Relaxed structures: In0.3125Ga0.6875As/Al0.8125Ga0.1875As0.75Sb0.25 on GaAs(001)

Each layer is strained to the substrate's lattice, and an alloy is one quasirandom cell.

A superlattice of the two layers (Al19As41Ga20In9Sb7), relaxed in r2SCAN:
96
Lattice="7.9917 0 0 0 7.9917 0 0 0 35.4905" pbc="T T T"
In 0.036 4.004 0.694
Ga 3.954 3.932 0.812
In 0.041 7.98 0.772
In 3.961 0.066 0.887
As 5.929 4.053 2.219
As 2.053 3.965 2.357
As 6.031 7.913 2.372
As 1.966 0.018 2.502
Ga 5.984 5.948 3.749
In 6.013 2.029 3.825
Ga 2.008 5.957 3.809
Ga 1.99 2.023 3.866
As 4.024 5.976 5.201
As 7.965 5.962 5.194
As 3.922 1.999 5.332
As 0.085 2.009 5.363
Ga 4.005 4.026 6.666
Ga 7.986 4.035 6.687
Ga 4.004 7.947 6.658
Ga 7.986 7.937 6.677
As 2.007 4.095 8.029
As 5.989 3.997 8.097
As 2.017 7.881 8.05
As 5.976 7.985 8.117
In 2.022 2.009 9.54
Ga 5.973 2.015 9.538
Ga 2.024 5.97 9.526
Ga 5.979 5.974 9.531
As 0.018 5.979 10.876
As 7.895 2.001 10.998
As 3.988 5.899 10.963
As 4.094 2.105 11.089
In 0.013 7.944 12.543
In 4 7.955 12.525
In 0.009 4.034 12.577
Ga 4.004 4.048 12.563
As 2.104 4.005 14.121
As 5.9 4.124 14.08
As 5.994 7.869 14.125
As 2.017 -0.001 14.169
Ga 2.047 1.998 15.547
In 5.964 2.001 15.552
Ga 2.024 6.001 15.564
Ga 5.971 6.001 15.621
As 0.109 1.972 17
As 0.019 6.017 16.986
As 3.978 6.029 17.042
As 3.905 1.971 17.107
Al 0.026 3.983 18.315
Ga 3.964 4.017 18.411
Al 0.034 0.015 18.457
Ga 3.957 7.98 18.547
As 6.026 0.035 19.879
Sb 6.02 3.971 19.947
As 1.957 0.016 19.981
Sb 1.961 3.993 20.011
Al 6.099 6.132 21.383
Al 1.992 1.895 21.547
Al 5.994 1.866 21.49
Al 1.877 6.109 21.482
As 4.018 1.924 22.938
As 7.964 1.947 22.941
Sb 4.022 6.024 22.926
As 7.947 6.051 22.959
Al 7.891 3.992 24.302
Al 7.976 0.011 24.43
Al 4.109 3.879 24.385
Ga 3.999 0.058 24.504
As 1.973 0.019 25.86
As 6.008 0.016 25.871
Sb 1.983 3.991 25.869
As 6.021 3.983 25.882
Al 6.003 1.975 27.298
Al 5.992 6.022 27.284
Al 1.981 1.887 27.389
Al 1.992 6.119 27.373
As 4.018 1.948 28.733
As 7.959 1.923 28.743
As 4.017 6.058 28.738
As 7.962 6.074 28.753
Al 7.982 3.984 30.006
Ga 3.999 4.001 30.055
Ga 4.029 0.01 30.252
Al 7.959 0.025 30.279
Sb 1.981 3.97 31.633
As 2.006 0.049 31.659
As 5.984 0.038 31.734
Sb 6.006 3.981 31.661
Al 1.922 6.097 33.097
Al 2.03 1.92 33.24
Al 6.057 6.083 33.172
Al 5.959 1.933 33.275
As 0.011 1.959 34.594
As 0.025 6.034 34.571
As 3.981 2.052 34.727
Sb 3.955 5.943 34.689
